Relaxed structures: P4/nmm ZrSiSe(001) on Fm-3m Ag(100)

5 cells of ZrSiSe(001) on 8 of Ag(100), with [2-10] along [001]; the film is strained by +1.2% and +1.2% in the plane and −1.4% along its normal. The learned potential PET-MAD placed the film on the substrate, for up to three pairs of terminations. DFT then relaxed up to 6 Å on each side of the interface, with the rest of the substrate held and the rest of the film rigid, and the same atoms of each slab alone.

The interface (48 Ag, 20 Se, 20 Si and 20 Zr atoms), relaxed in r2SCAN+rVV10:
108
Lattice="5.7737 5.7737 0 -5.7737 5.7737 0 0 0 40.96" pbc="T T F"
Ag -1.446 1.445 6.774
Ag 1.441 1.445 6.774
Ag -4.333 4.332 6.774
Ag -1.446 4.332 6.774
Ag 1.441 4.332 6.774
Ag 4.328 4.332 6.774
Ag -1.446 7.219 6.774
Ag 1.441 7.219 6.774
Ag -0.002 2.887 8.781
Ag 2.885 2.887 8.781
Ag -2.889 5.774 8.781
Ag -0.002 5.774 8.781
Ag 2.885 5.774 8.781
Ag 5.772 5.774 8.781
Ag -0.002 8.661 8.781
Ag 2.885 8.661 8.781
Ag -1.443 1.445 10.827
Ag 1.444 1.445 10.827
Ag -4.33 4.332 10.827
Ag -1.443 4.332 10.827
Ag 1.444 4.332 10.827
Ag 4.331 4.332 10.827
Ag -1.443 7.219 10.827
Ag 1.444 7.219 10.827
Ag -2.881 2.891 12.859
Ag -0.003 2.89 12.86
Ag 2.882 2.886 12.865
Ag -2.893 5.777 12.859
Ag 0.003 5.779 12.861
Ag 2.891 5.771 12.867
Ag 0.005 8.659 12.856
Ag -0.002 11.541 12.858
Ag -1.433 1.443 14.895
Ag 1.423 1.425 14.896
Ag -1.461 4.343 14.894
Ag 1.433 4.33 14.884
Ag -1.446 7.215 14.89
Ag 1.456 7.24 14.891
Ag -1.422 10.086 14.894
Ag 1.445 10.1 14.908
Ag 0.055 2.849 16.919
Ag 2.93 2.932 16.886
Ag -0.034 5.72 16.898
Ag 2.83 5.802 16.869
Ag -2.869 2.893 16.957
Ag -2.897 5.794 16.954
Ag 5.742 5.766 16.969
Ag 0.013 8.639 16.967
Se 1.272 10.242 19.299
Se -1.048 3.29 19.353
Se 3.588 5.62 19.387
Se 0.11 6.773 19.364
Se -3.335 7.914 19.375
Zr 0.116 0.995 20.469
Zr 1.274 4.458 20.472
Zr -2.19 5.615 20.468
Zr 2.429 7.92 20.469
Zr -1.038 9.075 20.469
Si 0.696 2.727 22.577
Si -2.771 3.88 22.571
Si 3.004 3.88 22.579
Si -0.458 5.034 22.576
Si -3.924 6.187 22.573
Si 1.85 6.189 22.578
Si -1.614 7.345 22.576
Si 4.16 7.345 22.576
Si 0.696 8.502 22.573
Si -0.456 10.808 22.574
Zr -1.037 3.303 24.73
Zr 3.582 5.612 24.73
Zr 0.118 6.767 24.73
Zr -3.346 7.922 24.73
Zr 1.273 10.231 24.73
Se 0.118 0.993 25.737
Se 1.273 4.457 25.737
Se -2.191 5.612 25.737
Se 2.428 7.922 25.737
Se -1.036 9.076 25.737
Se -1.038 3.303 27.847
Se 3.581 5.612 27.847
Se 0.117 6.767 27.847
Se -3.347 7.922 27.847
Se 1.272 10.232 27.847
Zr 0.118 0.994 28.854
Zr 1.272 4.458 28.854
Zr -2.192 5.613 28.854
Zr 2.427 7.922 28.854
Zr -1.037 9.077 28.854
Si 0.693 2.726 30.998
Si -2.772 3.881 30.998
Si 3.002 3.881 31
Si -0.462 5.036 31
Si -3.926 6.191 31
Si 1.847 6.19 30.998
Si -1.617 7.345 30.998
Si 4.157 7.345 31
Si 0.693 8.5 31
Si -0.462 10.809 30.998
Zr -1.039 3.304 33.138
Zr 3.58 5.613 33.138
Zr 0.116 6.768 33.138
Zr -3.349 7.923 33.138
Zr 1.27 10.232 33.138
Se 0.116 0.994 34.243
Se 1.271 4.459 34.243
Se -2.193 5.613 34.243
Se 2.426 7.923 34.243
Se -1.038 9.078 34.243

The strained slab of P4/nmm ZrSiSe(001) alone (20 Se, 20 Si and 20 Zr atoms), relaxed in r2SCAN+rVV10:
60
Lattice="5.7737 5.7737 0 -5.7737 5.7737 0 0 0 28" pbc="T T F"
Se -1.036 3.302 6.547
Se 3.583 5.61 6.547
Se 0.118 6.766 6.548
Se -3.345 7.921 6.546
Se 1.273 10.23 6.547
Zr 0.118 0.992 7.655
Zr 1.273 4.456 7.656
Zr -2.191 5.611 7.655
Zr 2.428 7.921 7.655
Zr -1.036 9.075 7.656
Si 0.697 2.722 9.796
Si -2.767 3.879 9.796
Si 3.005 3.878 9.796
Si -0.46 5.032 9.796
Si -3.924 6.186 9.796
Si 1.852 6.188 9.795
Si -1.613 7.343 9.796
Si 4.16 7.342 9.796
Si 0.696 8.496 9.797
Si -0.458 10.808 9.796
Zr -1.034 3.3 11.942
Zr 3.585 5.609 11.942
Zr 0.121 6.764 11.942
Zr -3.343 7.919 11.942
Zr 1.276 10.228 11.942
Se 0.121 0.99 12.948
Se 1.276 4.454 12.948
Se -2.189 5.609 12.948
Se 2.43 7.918 12.948
Se -1.034 9.073 12.948
Se -1.035 3.3 15.058
Se 3.584 5.609 15.058
Se 0.12 6.764 15.058
Se -3.345 7.919 15.058
Se 1.274 10.228 15.058
Zr 0.12 0.99 16.065
Zr 1.275 4.455 16.065
Zr -2.189 5.609 16.065
Zr 2.43 7.919 16.065
Zr -1.035 9.073 16.065
Si 0.695 2.723 18.21
Si -2.769 3.877 18.21
Si 3.005 3.878 18.211
Si -0.459 5.033 18.211
Si -3.923 6.187 18.211
Si 1.85 6.187 18.21
Si -1.614 7.342 18.21
Si 4.16 7.342 18.211
Si 0.696 8.497 18.211
Si -0.459 10.806 18.21
Zr -1.036 3.301 20.349
Zr 3.583 5.61 20.349
Zr 0.118 6.765 20.349
Zr -3.346 7.92 20.349
Zr 1.273 10.229 20.349
Se 0.119 0.991 21.454
Se 1.274 4.455 21.454
Se -2.191 5.61 21.454
Se 2.428 7.92 21.454
Se -1.036 9.074 21.454
